Relaxed structures from a DFT study of these cases:
- tetrakis(ethylmethylamido)hafnium adsorbed on a full inhibitor layer of aniline (bound by aniline + OH* → C6H6N* + H2O; 4.2 per nm²) on amorphous HfO2 with 6.7 OH per nm²
- the reaction Hf(NEtMe)4 → HfC12H32N4(H)* (in which the surface's O-H bond parts, with what it took from the surface in brackets; Hf(NEtMe)4 = tetrakis(ethylmethylamido)hafnium) at a full inhibitor layer of aniline (bound by aniline + OH* → C6H6N* + H2O; 4.2 per nm²) on amorphous HfO2 with 6.7 OH per nm²
- the reaction O-H* + Hf(NEtMe)4 → O-Hf(NEtMe)3* + HNEtMe (Hf(NEtMe)4 = tetrakis(ethylmethylamido)hafnium) at a full inhibitor layer of aniline (bound by aniline + OH* → C6H6N* + H2O; 4.2 per nm²) on amorphous HfO2 with 6.7 OH per nm²
- the reaction [C6H5N]H* + Hf(NEtMe)4 → [C6H5N]Hf(NEtMe)3* + HNEtMe (Hf(NEtMe)4 = tetrakis(ethylmethylamido)hafnium) at a full inhibitor layer of aniline (bound by aniline + OH* → C6H6N* + H2O; 4.2 per nm²) on amorphous HfO2 with 6.7 OH per nm²
- tetrakis(ethylmethylamido)hafnium adsorbed on a full inhibitor layer of aniline (bound by aniline + OH* → C6H6N* + H2O; 4.2 per nm²), less one molecule per cell, on amorphous HfO2 with 6.7 OH per nm²
- the reaction Hf(NEtMe)4 → HfC12H32N4(H)* (in which the surface's O-H bond parts, with what it took from the surface in brackets; Hf(NEtMe)4 = tetrakis(ethylmethylamido)hafnium) at a full inhibitor layer of aniline (bound by aniline + OH* → C6H6N* + H2O; 4.2 per nm²), less one molecule per cell, on amorphous HfO2 with 6.7 OH per nm²
- the reaction [C6H5N]H* + Hf(NEtMe)4 → [C6H5N]Hf(NEtMe)3* + HNEtMe (Hf(NEtMe)4 = tetrakis(ethylmethylamido)hafnium) at a full inhibitor layer of aniline (bound by aniline + OH* → C6H6N* + H2O; 4.2 per nm²), less one molecule per cell, on amorphous HfO2 with 6.7 OH per nm²
- the reaction O-H* + Hf(NEtMe)4 → O-Hf(NEtMe)3* + HNEtMe (Hf(NEtMe)4 = tetrakis(ethylmethylamido)hafnium) at a full inhibitor layer of aniline (bound by aniline + OH* → C6H6N* + H2O; 4.2 per nm²), less one molecule per cell, on amorphous HfO2 with 6.7 OH per nm²

They can include metastable forms and reference structures, such as a clean host or a free molecule. Learned potentials proposed many of the starting structures, and made any amorphous part.

A slab (C39H62Hf29N8O58), relaxed in r2SCAN+rVV10 with the first 49 atoms held:
196
Lattice="11.0452 0 0 -0.3012 10.8186 0 0 0 35" pbc="T T F"
H 3.936 6.808 6
O 4.147 7.473 6.655
H 0.503 1.544 7.021
H 2.618 3.776 7.005
O 1.034 0.885 7.479
O 1.971 3.436 7.627
H 6.892 8.544 7.691
O 1.544 9.102 7.869
O 9.528 8.735 8.066
Hf 3.057 7.979 8.209
H 4.377 10.627 8.22
O 2.018 6.307 8.3
O 4.565 9.685 8.311
O 6.901 8.257 8.61
Hf -0.088 9.996 8.559
O 10.165 4.413 8.75
Hf 2.333 1.742 8.914
O 4.261 1.958 8.916
Hf 1.026 4.792 8.981
H 6.879 6.044 8.958
O 9.872 0.572 9.287
O 6.962 5.309 9.578
O 7.571 2.533 9.751
Hf 8.725 8.243 9.782
O 1.72 0.124 9.932
Hf 5.617 9.168 10.042
O 1.548 3.061 10.13
Hf 8.717 4.309 10.109
O 3.958 7.954 10.117
Hf 5.618 2.347 10.356
O 9.403 6.454 10.389
O 10.53 9.066 10.431
O 5.564 0.263 10.567
Hf 8.797 1.012 10.78
O 7.66 9.826 10.836
O 0.983 5.385 10.872
O 5.046 4.194 10.951
O 6.887 7.56 10.973
O 9.74 2.813 11.216
Hf 6.206 5.764 11.69
O 1.466 8.172 11.661
Hf 0.733 10.249 11.7
Hf -0.152 6.857 11.828
Hf 0.517 3.438 11.92
O 7.726 4.499 11.956
O 4.279 2.079 12.061
O 6.846 1.814 12.203
Hf 3.387 7.977 12.179
O 5.192 9.052 12.168
O 9.974 0.182 12.252
O 1.007 1.504 12.383
O 4.13 6.14 12.359
O 10.301 5.045 12.619
O 2.784 10.167 12.593
Hf 5.174 0.323 12.659
Hf 3.997 3.951 12.732
O 9.392 8.099 12.78
Hf 7.355 8.701 12.761
O 2.035 4.113 13.206
O 6.731 6.904 13.443
O 5.759 4.386 13.517
O 6.651 10.462 13.549
Hf 7.395 3.182 13.62
O 0.419 9.891 13.74
O 0.404 6.901 13.926
Hf 10.71 1.052 13.991
O 8.788 1.744 14.272
O -0.072 3.116 14.271
O 3.015 8.084 14.324
O 4.383 0.267 14.543
O 3.842 2.975 14.59
Hf 10.315 5.124 14.585
Hf 10.063 8.604 14.731
Hf 2.25 10.155 14.745
O 8.334 4.705 14.773
O 7.927 8.743 14.845
O 6.41 2.008 15.047
O 1.546 1.155 15.1
Hf 1.915 3.187 15.141
H 5.491 5.083 15.109
Hf 7.837 0.187 15.207
Hf 7.429 6.604 15.35
O 9.564 10.542 15.382
Hf 1.816 6.994 15.46
O 9.524 6.798 15.595
O 1.046 5.027 15.675
O 5.741 5.581 15.912
O 0.906 8.637 15.935
Hf 4.664 1.727 15.988
H 7.184 3.924 16.617
O 6.474 0.07 16.717
H 4.083 10.119 16.812
N 3.208 10.647 16.782
O 2.993 3.016 16.903
H 9.622 3.921 17.005
N 3.033 6.247 17.237
N 6.993 7.454 17.234
H 3.864 6.835 17.323
C 7.603 3.361 17.435
H 0.994 0.353 17.532
H 6.051 7.191 17.501
H 9.573 8.141 17.527
H 6.336 10.379 17.524
C 8.969 3.346 17.657
H 0.838 4.888 17.876
N 5.359 2.597 17.972
C 2.733 10.797 18.098
H 6.284 5.352 18.174
C 7.534 8.232 18.225
C 6.742 2.639 18.264
Hf 3.895 4.316 18.272
C 2.16 6.52 18.345
C 8.905 8.539 18.281
C 1.699 0.292 18.354
C 1.041 5.702 18.56
H 4.922 1.961 18.65
C 9.514 2.629 18.714
H 10.585 2.613 18.869
N 5.549 5.408 18.874
H 4.656 10.436 18.998
H 3.291 8.182 19.108
C 3.618 10.696 19.183
C 7.286 1.939 19.338
C 2.421 7.552 19.252
H 5.675 8.439 19.286
C 6.729 8.703 19.286
C 9.44 9.198 19.375
H 10.508 9.362 19.399
C 8.655 1.94 19.563
H 8.087 5.038 19.551
C 0.191 5.938 19.634
C 1.278 0.502 19.659
H 0.233 0.717 19.838
H 10.368 5.304 19.766
H 6.627 1.375 19.99
O 3.316 3.955 20.058
C 6.12 5.701 20.104
C 7.49 5.48 20.34
C 1.574 7.773 20.324
H 9.047 1.378 20.399
C 7.278 9.341 20.387
C 8.645 9.589 20.447
C 3.489 0.089 20.484
C 0.449 6.975 20.516
H 0.595 3.158 20.608
C 2.159 0.409 20.731
H 4.314 6.494 20.955
H 1.793 8.582 21.01
C 5.361 6.268 21.137
H 6.634 9.611 21.218
H 4.195 0.012 21.303
H 10.82 7.175 21.339
H 9.085 10.059 21.321
H 10.828 1.947 21.603
C 0.242 2.943 21.617
C 8.066 5.822 21.551
H 1.811 0.579 21.742
H 9.122 5.634 21.711
H 10.487 3.662 21.855
H 6.788 1.046 21.998
H 6.047 3.528 22.103
Hf 3.206 3.644 22.062
H 2.188 6.279 22.279
C 5.955 6.627 22.338
N 1.335 3.039 22.555
C 7.306 6.405 22.563
H 7.947 2.195 22.677
C 6.972 1.727 22.83
N 4.518 2.317 22.864
C 5.897 2.807 22.919
H 5.35 7.091 23.105
C 2.619 6.282 23.286
H 3.221 7.202 23.356
N 3.366 5.069 23.518
H 7.764 6.689 23.503
H 4.772 0.322 23.561
H 7.022 1.135 23.746
H 3.172 1.027 23.809
C 4.24 1.254 23.803
H 10.295 1.533 23.762
C 0.897 2.955 23.941
H 6.062 3.373 23.852
H 1.778 6.386 23.992
H 0.824 0.785 24.052
H 0.219 3.794 24.171
C 0.195 1.645 24.295
H 1.769 3.074 24.589
H 4.532 1.525 24.831
C 3.724 4.866 24.91
H 4.1 3.845 25.024
H 5.715 5.729 24.962
H -0.024 1.613 25.363
H 4.433 6.871 25.391
H 2.814 4.935 25.533
C 4.761 5.833 25.479
H 4.917 5.627 26.54

A slab (C42H71Hf29N9O58), relaxed in r2SCAN+rVV10 with the first 49 atoms held:
209
Lattice="11.0452 0 0 -0.3012 10.8186 0 0 0 35" pbc="T T F"
H 3.936 6.808 6
O 4.147 7.473 6.655
H 0.503 1.544 7.021
H 2.618 3.776 7.005
O 1.034 0.885 7.479
O 1.971 3.436 7.627
H 6.892 8.544 7.691
O 1.544 9.102 7.87
O 9.528 8.735 8.066
Hf 3.057 7.979 8.209
H 4.377 10.627 8.22
O 2.018 6.307 8.3
O 4.565 9.685 8.312
O 6.901 8.257 8.61
Hf -0.088 9.996 8.559
O 10.165 4.413 8.75
Hf 2.333 1.742 8.914
O 4.261 1.958 8.916
Hf 1.026 4.792 8.981
H 6.879 6.044 8.958
O 9.872 0.572 9.287
O 6.962 5.309 9.578
O 7.571 2.533 9.751
Hf 8.725 8.243 9.782
O 1.72 0.124 9.932
Hf 5.617 9.168 10.042
O 1.548 3.061 10.13
Hf 8.717 4.309 10.109
O 3.958 7.954 10.117
Hf 5.618 2.347 10.356
O 9.403 6.454 10.389
O 10.53 9.066 10.431
O 5.564 0.263 10.567
Hf 8.797 1.012 10.78
O 7.66 9.826 10.836
O 0.983 5.385 10.872
O 5.046 4.194 10.951
O 6.887 7.56 10.973
O 9.74 2.813 11.216
Hf 6.206 5.764 11.69
O 1.466 8.172 11.661
Hf 0.733 10.249 11.7
Hf -0.152 6.857 11.828
Hf 0.517 3.438 11.92
O 7.726 4.499 11.956
O 4.279 2.079 12.061
O 6.846 1.814 12.203
Hf 3.387 7.977 12.179
O 5.192 9.052 12.168
O 9.949 0.182 12.267
O 1 1.492 12.352
O 4.165 6.129 12.353
Hf 5.14 0.299 12.649
O 10.259 5.033 12.557
O 2.788 10.17 12.561
Hf 7.365 8.715 12.737
Hf 4.04 3.952 12.818
O 9.388 8.092 12.782
O 2.065 4.127 13.193
O 6.705 6.911 13.434
O 6.676 10.467 13.531
Hf 7.408 3.178 13.585
O 5.785 4.365 13.617
O 0.422 9.908 13.709
O 0.395 6.849 13.909
Hf 10.747 1.068 13.984
O -0.067 3.14 14.162
O 8.816 1.764 14.327
O 2.973 8.063 14.291
Hf 10.229 5.127 14.528
O 4.422 0.068 14.567
O 3.797 2.814 14.739
Hf 10.159 8.625 14.724
Hf 2.215 10.044 14.762
O 8.257 4.714 14.856
O 7.924 8.728 14.852
O 6.454 1.936 14.993
O 1.531 1.185 15.082
Hf 1.85 3.295 15.134
Hf 7.866 0.179 15.19
Hf 7.546 6.678 15.257
O 9.585 10.532 15.373
Hf 1.859 6.77 15.458
O 9.51 6.833 15.557
O 3.182 5.226 15.731
O 0.707 5.004 15.766
O 0.909 8.633 15.84
Hf 4.78 1.542 15.907
O 6.462 0.176 16.726
H 7.012 3.697 16.824
N 3.094 10.587 16.835
H 3.922 10.003 16.972
N 6.749 7.123 17.07
O 2.087 3.112 17.19
H 9.078 8.445 17.21
H 0.83 0.389 17.305
H 5.948 6.536 17.477
H 6.194 10.38 17.472
H 1.853 2.333 17.712
H 10.828 5.437 17.663
N 2.105 6.727 17.738
N 4.746 2.741 17.811
C 7.101 3.354 17.847
Hf 3.409 4.836 17.754
H 9.192 3.77 17.941
C 8.322 8.795 17.897
H 2.805 7.431 17.981
C 7.084 8.12 17.951
C 2.493 10.8 18.083
C 1.447 0.367 18.197
O 4.942 5.725 18.218
H 4.077 2.295 18.44
C 5.969 2.842 18.498
C 8.327 3.4 18.483
C -0.171 6.174 18.451
C 0.998 6.933 18.592
H 9.634 10.244 18.711
C 8.655 9.793 18.791
H 5.237 8.023 19.034
C 6.195 8.529 18.973
H 8.889 5.797 19.153
H 4.293 10.436 19.194
C 9.799 6.365 19.306
C 3.25 10.723 19.265
C 0.922 0.734 19.433
H 10.943 1.088 19.488
C 1.046 7.886 19.615
H 1.927 8.51 19.72
C 6.11 2.427 19.83
C 8.462 2.993 19.811
C 7.786 10.155 19.815
N 3.128 4.266 19.884
C 6.557 9.508 19.895
H 4.11 4.076 20.09
H 0.521 4.643 20.143
H 5.616 5.795 20.106
H 5.252 2.001 20.341
H 9.425 3.04 20.306
C 9.869 7.294 20.334
H 8.356 0.113 20.517
C 3.002 0.232 20.497
C 7.339 2.518 20.475
C -0.026 8.057 20.48
C 1.685 0.67 20.592
H 3.945 7.317 20.718
H 5.854 9.788 20.677
C 2.386 3.969 20.978
C 0.998 4.239 21.025
H 9.004 7.477 20.953
C 6.012 5.909 21.128
H 6.634 6.805 21.15
H 0.031 8.824 21.246
H 3.622 0.181 21.388
H 6.609 5.031 21.386
H 1.271 0.987 21.542
H 7.425 2.173 21.502
C 4.073 7.275 21.804
H 4.271 5.271 22.017
H 2.086 6.46 22.019
H 3.997 3.104 22.123
N 4.903 6.073 22.119
H 4.651 8.157 22.104
C 2.957 3.423 22.159
C 0.268 4.047 22.181
H 10.259 4.305 22.167
H 2.22 8.17 22.414
C 2.725 7.207 22.491
H 8.138 8.297 22.64
H 8.095 6.564 22.885
H 6.099 2.626 23.32
C 2.207 3.223 23.311
C 0.854 3.549 23.349
H 8.455 3.287 23.424
H 10.321 7.283 23.389
C 8.183 7.524 23.42
H 2.824 6.945 23.546
H 4.896 3.595 24.144
C 9.545 7.564 24.104
H 2.681 2.789 24.189
C 5.925 3.209 24.238
H 8.879 4.834 24.165
Hf 5.831 6.067 24.166
H 0.271 3.4 24.251
C 8.24 3.957 24.266
N 6.843 4.342 24.281
N 7.028 7.671 24.311
H 7.049 9.778 24.264
H 9.777 8.564 24.473
H 9.579 6.87 24.947
H 4.211 8.189 25.039
C 7.008 8.95 24.989
H 8.533 3.441 25.188
H 5.206 1.53 25.393
C 5.995 2.284 25.448
H 6.951 1.761 25.488
N 4.374 6.146 25.55
H 6.102 9.061 25.584
H 2.753 7.493 25.732
H 7.86 9.065 25.668
C 3.849 7.483 25.796
H 4.003 4.148 25.991
H 2.642 5.217 26.26
H 5.877 2.847 26.376
C 3.733 5.133 26.374
H 4.138 7.88 26.776
C 4.109 5.214 27.85
H 5.19 5.123 27.97
H 3.794 6.158 28.297
H 3.63 4.408 28.41

A slab (C42H71Hf29N9O58), relaxed in r2SCAN+rVV10 with the first 49 atoms held:
209
Lattice="11.0452 0 0 -0.3012 10.8186 0 0 0 35" pbc="T T F"
H 3.936 6.808 6
O 4.147 7.473 6.655
H 0.503 1.544 7.021
H 2.618 3.776 7.005
O 1.034 0.885 7.479
O 1.971 3.436 7.627
H 6.892 8.544 7.691
O 1.544 9.102 7.87
O 9.528 8.735 8.066
Hf 3.057 7.979 8.209
H 4.377 10.627 8.22
O 2.018 6.307 8.3
O 4.565 9.685 8.311
O 6.901 8.257 8.61
Hf -0.088 9.996 8.559
O 10.165 4.413 8.75
Hf 2.333 1.742 8.914
O 4.261 1.958 8.916
Hf 1.026 4.792 8.981
H 6.879 6.044 8.958
O 9.872 0.572 9.287
O 6.962 5.309 9.578
O 7.571 2.533 9.751
Hf 8.725 8.243 9.782
O 1.72 0.124 9.932
Hf 5.617 9.168 10.042
O 1.548 3.061 10.13
Hf 8.717 4.309 10.109
O 3.958 7.954 10.117
Hf 5.618 2.347 10.356
O 9.403 6.454 10.389
O 10.53 9.066 10.431
O 5.564 0.263 10.567
Hf 8.797 1.012 10.78
O 7.66 9.826 10.836
O 0.983 5.385 10.872
O 5.046 4.194 10.951
O 6.887 7.56 10.973
O 9.74 2.813 11.216
Hf 6.206 5.764 11.69
O 1.466 8.172 11.661
Hf 0.733 10.249 11.7
Hf -0.152 6.857 11.828
Hf 0.517 3.438 11.92
O 7.726 4.499 11.956
O 4.279 2.079 12.061
O 6.846 1.814 12.203
Hf 3.387 7.977 12.179
O 5.192 9.052 12.168
O 9.953 0.183 12.267
O 1.003 1.493 12.353
O 4.165 6.129 12.353
Hf 5.14 0.298 12.647
O 10.258 5.031 12.555
O 2.789 10.169 12.562
Hf 7.367 8.715 12.736
Hf 4.038 3.951 12.818
O 9.389 8.093 12.781
O 2.064 4.129 13.197
O 6.704 6.912 13.433
O 6.677 10.467 13.528
Hf 7.408 3.179 13.582
O 5.784 4.365 13.616
O 0.423 9.908 13.71
O 0.396 6.845 13.908
Hf 10.754 1.072 13.986
O -0.062 3.141 14.167
O 8.82 1.77 14.322
O 2.966 8.061 14.295
Hf 10.226 5.121 14.527
O 4.425 0.069 14.564
O 3.797 2.815 14.746
Hf 10.153 8.631 14.725
Hf 2.217 10.043 14.76
O 8.256 4.71 14.859
O 7.93 8.731 14.851
O 6.458 1.939 14.994
O 1.535 1.187 15.088
Hf 1.851 3.307 15.144
Hf 7.871 0.183 15.183
Hf 7.552 6.674 15.252
O 9.588 10.538 15.372
Hf 1.837 6.771 15.462
O 9.513 6.829 15.546
O 3.158 5.216 15.733
O 0.69 5.006 15.779
O 0.902 8.634 15.846
Hf 4.785 1.542 15.902
O 6.479 0.171 16.723
N 3.103 10.577 16.829
H 7.077 3.626 16.886
H 3.934 9.995 16.956
N 6.793 7.127 17.072
O 2.07 3.124 17.209
H 0.849 0.404 17.318
H 9.219 8.247 17.284
H 5.951 6.587 17.464
H 6.208 10.368 17.466
H 1.844 2.327 17.709
N 4.734 2.744 17.802
Hf 3.4 4.85 17.758
H 10.832 5.293 17.788
N 2.056 6.709 17.753
C 7.112 3.279 17.912
C 7.171 8.123 17.935
C 8.465 8.686 17.923
H 2.727 7.444 17.982
H 9.21 3.629 18.096
C 2.51 10.779 18.081
C 1.471 0.363 18.206
O 4.921 5.789 18.15
H 4.042 2.312 18.415
C 5.941 2.804 18.519
C 8.313 3.287 18.602
C -0.167 6.045 18.565
C 0.962 6.873 18.634
C 8.838 9.685 18.799
H 9.855 10.047 18.756
H 5.27 8.228 18.92
C 6.27 8.647 18.892
H 4.31 10.38 19.175
C 3.27 10.674 19.258
H 8.958 5.568 19.377
C 0.956 0.72 19.451
H 10.98 1.083 19.513
C 9.838 6.192 19.475
C 0.993 7.856 19.632
H 1.834 8.54 19.671
C 6.666 9.639 19.786
C 7.951 10.17 19.754
C 6.018 2.38 19.854
C 8.381 2.878 19.933
N 3.249 4.342 19.918
H 5.746 5.892 19.906
H 4.253 4.221 20.055
H 5.125 1.988 20.329
H 8.547 0.137 20.436
H 0.649 4.509 20.353
H 3.81 7.144 20.398
C 3.034 0.175 20.497
H 9.326 2.899 20.464
C 9.905 7.137 20.489
H 5.948 10.032 20.501
C 1.724 0.63 20.606
C 7.219 2.431 20.551
C -0.034 7.974 20.556
C 6.121 5.982 20.939
C 2.606 3.937 21.042
H 6.835 6.809 20.975
C 1.204 4.075 21.176
H 6.607 5.049 21.233
H 9.075 7.27 21.173
H 4.784 8.283 21.34
H 0.02 8.755 21.308
H 3.658 0.108 21.384
C 4.145 7.398 21.409
H 1.323 0.942 21.562
H 7.246 2.082 21.581
H 4.388 5.451 21.903
N 4.999 6.274 21.888
H 2.377 8.465 21.972
H 4.367 3.221 22.089
C 3.292 3.384 22.16
C 0.551 3.688 22.328
H 2.314 6.746 22.349
C 2.967 7.623 22.332
H 10.522 3.819 22.38
H 6.743 9.835 22.679
H 8.313 3.786 22.787
H 8.445 5.536 22.829
H 8.954 8.929 22.843
C 2.615 2.981 23.306
C 1.237 3.13 23.414
H 3.292 7.843 23.353
C 8.262 4.654 23.457
H 5.401 9.067 23.536
C 6.474 9.307 23.602
H 9.225 7.391 23.651
C 8.703 8.347 23.742
Hf 6.053 6.498 23.842
N 7.269 8.094 23.759
H 3.179 2.535 24.122
N 6.96 4.731 24.107
H 6.75 2.654 24.161
H 9.094 4.596 24.169
H 0.708 2.816 24.307
H 6.582 9.999 24.447
H 3.943 4.995 24.452
C 6.603 3.521 24.825
H 10.298 9.19 24.925
H 2.694 6.098 24.96
C 9.213 9.075 24.982
H 5.534 3.555 25.057
H 8.782 10.073 25.075
C 3.682 5.709 25.252
N 4.662 6.791 25.251
H 8.461 3.222 25.921
H 3.329 8.299 25.877
H 8.971 8.508 25.884
H 5.055 8.702 26
C 7.391 3.313 26.115
C 4.326 7.898 26.116
H 2.894 4.1 26.451
H 7.065 2.401 26.621
C 3.566 4.952 26.569
H 7.236 4.157 26.792
H 4.543 4.587 26.895
H 4.321 7.609 27.174
H 3.161 5.588 27.357

A slab (C42H71Hf29N9O58), relaxed in r2SCAN+rVV10 with the first 49 atoms held:
209
Lattice="11.0452 0 0 -0.3012 10.8186 0 0 0 35" pbc="T T F"
H 3.936 6.808 6
O 4.147 7.473 6.655
H 0.503 1.544 7.021
H 2.618 3.776 7.005
O 1.034 0.885 7.479
O 1.971 3.436 7.627
H 6.892 8.544 7.691
O 1.544 9.102 7.869
O 9.528 8.735 8.066
Hf 3.057 7.979 8.209
H 4.377 10.627 8.22
O 2.018 6.307 8.3
O 4.565 9.685 8.311
O 6.901 8.257 8.61
Hf -0.088 9.996 8.559
O 10.165 4.413 8.75
Hf 2.333 1.742 8.914
O 4.261 1.958 8.916
Hf 1.026 4.792 8.981
H 6.879 6.044 8.958
O 9.872 0.572 9.287
O 6.962 5.309 9.578
O 7.571 2.533 9.751
Hf 8.725 8.243 9.782
O 1.72 0.124 9.932
Hf 5.617 9.168 10.042
O 1.548 3.061 10.13
Hf 8.717 4.309 10.109
O 3.958 7.954 10.117
Hf 5.618 2.347 10.356
O 9.403 6.454 10.389
O 10.53 9.066 10.431
O 5.564 0.263 10.567
Hf 8.797 1.012 10.78
O 7.66 9.826 10.836
O 0.983 5.385 10.872
O 5.046 4.194 10.951
O 6.887 7.56 10.973
O 9.74 2.813 11.216
Hf 6.206 5.764 11.69
O 1.466 8.172 11.661
Hf 0.733 10.249 11.7
Hf -0.152 6.857 11.828
Hf 0.517 3.438 11.92
O 7.726 4.499 11.956
O 4.279 2.079 12.061
O 6.846 1.814 12.203
Hf 3.387 7.977 12.179
O 5.192 9.052 12.168
O 9.975 0.194 12.258
O 1.016 1.503 12.367
O 4.168 6.133 12.351
O 10.284 5.042 12.592
O 2.777 10.164 12.566
Hf 5.161 0.307 12.652
Hf 4.034 3.946 12.779
O 9.402 8.102 12.799
Hf 7.38 8.706 12.751
O 2.064 4.124 13.184
O 6.725 6.906 13.463
O 6.704 10.472 13.499
Hf 7.429 3.174 13.593
O 5.771 4.378 13.606
O 0.424 9.916 13.732
O 0.383 6.859 13.942
Hf 10.762 1.081 13.999
O -0.036 3.158 14.189
O 8.833 1.78 14.287
O 3.009 8.06 14.28
O 4.401 0.117 14.539
O 3.848 2.812 14.613
Hf 10.234 5.142 14.577
O 8.255 4.758 14.752
Hf 10.144 8.603 14.754
Hf 2.209 10.089 14.766
O 7.919 8.74 14.866
O 6.459 1.915 14.967
O 1.558 1.223 15.113
Hf 1.91 3.359 15.095
H 5.502 5.065 15.135
Hf 7.859 0.194 15.169
Hf 7.445 6.673 15.333
Hf 1.938 6.797 15.431
O 9.586 10.536 15.37
O 3.177 5.121 15.545
O 9.462 6.83 15.626
O 0.757 4.991 15.82
Hf 4.739 1.598 15.894
O 0.952 8.614 15.861
O 5.724 5.508 16.005
O 5.988 10.771 16.517
N 3.103 10.726 16.82
H 3.925 10.137 16.955
O 3.042 3.033 17.052
N 6.741 7.513 17.188
Hf 4.24 4.865 17.332
H 6.055 10.151 17.258
H 0.854 0.5 17.41
N 3.063 6.922 17.414
H 5.764 7.313 17.364
H 3.678 7.734 17.436
N 5.67 3.01 17.549
H 9.259 8.329 17.514
C 7.818 4.221 17.641
C 9.21 4.234 17.635
H 7.295 5.168 17.625
H 9.722 5.186 17.566
C 7.093 3.032 17.696
H -0.03 3.062 17.703
C 9.93 3.053 17.711
H 2.643 2.529 17.777
C 7.841 1.861 17.918
C 9.228 1.865 17.889
H 1.024 5.296 17.915
H 9.749 0.927 18.021
C 2.872 0.206 18.082
C 7.187 8.42 18.104
H 7.331 0.94 18.153
C 8.541 8.794 18.18
C 1.516 0.509 18.27
H 5.27 2.543 18.37
C 2.096 7.089 18.437
C 1.049 6.17 18.552
H 4.771 0.02 19.065
H 5.273 8.634 19.075
C 6.309 8.968 19.066
C 3.715 0.233 19.205
C 8.992 9.603 19.206
C 2.144 8.144 19.34
H 2.997 8.805 19.329
H 10.054 9.795 19.27
H 2.562 2.93 19.511
N 4.333 5.004 19.473
C 0.049 6.357 19.49
C 1.033 0.741 19.552
H 10.326 5.604 19.592
H -0.016 0.977 19.687
H 6.475 3.608 19.827
H 8.383 5.792 19.782
H 6.723 6.355 19.775
C 6.775 9.778 20.088
H 6.113 1.4 20.221
C 2.326 3.735 20.194
C 8.125 10.104 20.174
C 3.197 4.853 20.26
C 0.062 7.458 20.33
C 1.132 8.331 20.266
C 7.66 6.382 20.362
H 7.999 7.423 20.35
C 3.208 0.406 20.482
H 8.607 3.972 20.528
H 8.38 2.221 20.588
C 1.858 0.653 20.665
N 6.606 3.368 20.807
H 0.553 2.77 20.889
H 6.082 10.109 20.85
C 5.879 2.107 21.029
H 4.813 2.331 20.967
C 8.052 3.175 21.013
C 1.215 3.614 21.011
H 1.191 9.152 20.963
H 8.499 10.708 20.992
H 10.321 7.609 21.056
H 3.865 0.334 21.339
C 2.859 5.799 21.262
H 3.41 6.737 21.277
H 1.461 0.796 21.662
Hf 5.496 5.413 21.668
N 7.46 5.898 21.706
C 0.939 4.546 22.002
H 9.501 5.634 21.969
H 8.282 3.194 22.076
C 1.772 5.644 22.113
H 7.059 8.194 22.214
H 2.901 8.664 22.19
H 7.215 1.007 22.344
C 6.231 1.477 22.365
H 3.476 3.137 22.366
C 8.646 6.082 22.498
H 5.508 0.704 22.63
H 8.89 7.158 22.577
H 0.085 4.421 22.656
N 5.225 7.261 22.682
H 1.551 6.421 22.836
C 6.274 8.222 22.962
H 5.894 9.253 22.988
H 6.22 2.233 23.148
C 3.271 8.755 23.212
N 4.902 4.361 23.33
H 3.848 9.679 23.28
C 3.845 3.368 23.366
H 3.473 6.659 23.649
C 4.114 7.537 23.588
H 4.157 2.424 23.83
H 2.987 3.743 23.943
H 8.266 4.453 23.867
C 8.57 5.5 23.894
H 2.412 8.859 23.882
H 6.737 8.047 23.951
H 9.546 5.561 24.38
H 7.857 6.041 24.515
H 5.868 5.67 24.629
H 4.506 7.691 24.608
C 5.23 4.787 24.686
H 6.833 3.376 25.106
H 4.304 5.105 25.195
C 5.902 3.727 25.554
H 5.256 2.862 25.713
H 6.137 4.144 26.536
